Relaxed structures from a DFT study of WBr adsorbed on Si-terminated tetragonal WSi2(112)

They can include metastable forms and reference structures, such as a clean host or a free molecule. Learned potentials proposed many of the starting structures, and made any amorphous part.

A slab (BrSi60W25), relaxed in rev-vdW-DF2 with the first 48 atoms held:
86
Lattice="12.8777 0 0 -3.2607 9.6582 0 0 0 25" pbc="T T F"
Si 3.079 3.092 6
Si 9.518 3.092 6
Si -0.154 6.311 6
Si 6.285 6.311 6
Si 3.051 9.531 6
Si 9.49 9.531 6
Si 5.51 2.3 6.67
Si 11.949 2.3 6.67
Si 2.276 5.519 6.67
Si 8.715 5.519 6.67
Si -0.957 8.739 6.67
Si 5.482 8.739 6.67
W 1.479 1.485 7.322
W 7.918 1.485 7.322
W 4.685 4.705 7.322
W 11.124 4.705 7.322
W 1.451 7.924 7.322
W 7.89 7.924 7.322
Si 3.887 0.671 7.973
Si 10.326 0.671 7.973
Si 0.654 3.89 7.973
Si 7.093 3.89 7.973
Si 3.86 7.109 7.973
Si 10.299 7.109 7.973
Si 3.085 3.098 8.643
Si 9.524 3.098 8.643
Si -0.148 6.317 8.643
Si 6.29 6.317 8.643
Si 3.057 9.537 8.643
Si 9.496 9.537 8.643
W 5.493 2.283 9.294
W 11.932 2.283 9.294
W 2.26 5.503 9.294
W 8.699 5.503 9.294
W -0.973 8.722 9.294
W 5.465 8.722 9.294
Si 1.462 1.468 9.946
Si 7.901 1.468 9.946
Si 4.668 4.688 9.946
Si 11.107 4.688 9.946
Si 1.435 7.907 9.946
Si 7.874 7.907 9.946
Si 3.893 0.676 10.616
Si 10.332 0.676 10.616
Si 0.66 3.896 10.616
Si 7.099 3.896 10.616
Si 3.866 7.115 10.616
Si 10.304 7.115 10.616
W -0.156 6.309 11.246
W 3.073 3.105 11.282
W 9.513 3.089 11.272
W 6.292 6.302 11.268
W 3.047 9.526 11.312
W 9.496 9.533 11.29
Si 5.487 2.296 11.886
Si 11.944 2.296 11.879
Si 2.276 5.507 11.89
Si 8.708 5.519 11.878
Si -0.966 8.735 11.889
Si 5.471 8.719 11.885
Si 1.43 7.9 12.553
Si 7.909 1.472 12.716
Si 11.097 4.669 12.742
Si 1.472 1.46 12.778
Si 4.663 4.692 12.78
Si 7.868 7.897 12.801
W 3.91 0.682 13.191
W 10.343 0.706 13.181
W 0.673 3.925 13.187
W 7.125 3.92 13.182
W 3.879 7.128 13.19
W 10.336 7.129 13.188
Si 3.091 3.072 13.897
Si 9.511 3.057 13.889
Si -0.175 6.284 13.882
Si 6.276 6.297 13.886
Si 9.484 9.521 13.899
Si 3.016 9.472 14.07
Si 5.66 2.269 14.369
Si 12.024 2.342 14.388
Si 8.898 5.46 14.384
Si 2.235 5.617 14.428
Si -0.846 8.691 14.428
Si 5.547 8.776 14.376
W 1.418 7.884 15.134
Br 1.394 7.85 17.55

A slab (BrSi60W25), relaxed in rev-vdW-DF2 with the first 48 atoms held:
86
Lattice="12.8777 0 0 -3.2607 9.6582 0 0 0 25" pbc="T T F"
Si 3.079 3.092 6
Si 9.518 3.092 6
Si -0.154 6.311 6
Si 6.285 6.311 6
Si 3.051 9.531 6
Si 9.49 9.531 6
Si 5.51 2.3 6.67
Si 11.949 2.3 6.67
Si 2.276 5.519 6.67
Si 8.715 5.519 6.67
Si -0.957 8.739 6.67
Si 5.482 8.739 6.67
W 1.479 1.485 7.322
W 7.918 1.485 7.322
W 4.685 4.705 7.322
W 11.124 4.705 7.322
W 1.451 7.924 7.322
W 7.89 7.924 7.322
Si 3.887 0.671 7.973
Si 10.326 0.671 7.973
Si 0.654 3.89 7.973
Si 7.093 3.89 7.973
Si 3.86 7.109 7.973
Si 10.299 7.109 7.973
Si 3.085 3.098 8.643
Si 9.524 3.098 8.643
Si -0.148 6.317 8.643
Si 6.29 6.317 8.643
Si 3.057 9.537 8.643
Si 9.496 9.537 8.643
W 5.493 2.283 9.294
W 11.932 2.283 9.294
W 2.26 5.503 9.294
W 8.699 5.503 9.294
W -0.973 8.722 9.294
W 5.465 8.722 9.294
Si 1.462 1.468 9.946
Si 7.901 1.468 9.946
Si 4.668 4.688 9.946
Si 11.107 4.688 9.946
Si 1.435 7.907 9.946
Si 7.874 7.907 9.946
Si 3.893 0.676 10.616
Si 10.332 0.676 10.616
Si 0.66 3.896 10.616
Si 7.099 3.896 10.616
Si 3.866 7.115 10.616
Si 10.304 7.115 10.616
W 3.08 3.077 11.267
W 9.514 3.101 11.28
W -0.163 6.31 11.266
W 6.274 6.313 11.326
W 3.055 9.521 11.307
W 9.487 9.528 11.288
Si 5.523 2.282 11.891
Si 11.969 2.316 11.875
Si 2.259 5.492 11.922
Si 8.699 5.529 11.893
Si -0.953 8.731 11.883
Si 5.486 8.759 11.905
Si 4.65 4.66 12.713
Si 11.097 4.695 12.729
Si 1.42 7.908 12.715
Si 7.864 1.442 12.825
Si 1.473 1.484 12.766
Si 7.855 7.914 12.799
W 3.884 7.106 13.076
W 3.949 0.692 13.201
W 10.379 0.746 13.179
W 0.688 3.934 13.199
W 7.127 3.92 13.193
W 10.329 7.151 13.197
Si 9.491 3.1 13.885
Si 3.038 3.151 13.898
Si -0.205 6.31 13.871
Si 9.446 9.554 13.891
Si 6.242 6.317 14.027
Si 3.056 9.432 14.057
Si 5.427 2.491 14.39
Si 11.915 2.504 14.368
Si 8.814 5.534 14.405
Si -1.08 9.009 14.384
Si 2.086 6.06 14.606
Si 5.717 9.113 14.693
W 4.313 7.341 15.474
Br 4.777 5.702 17.246
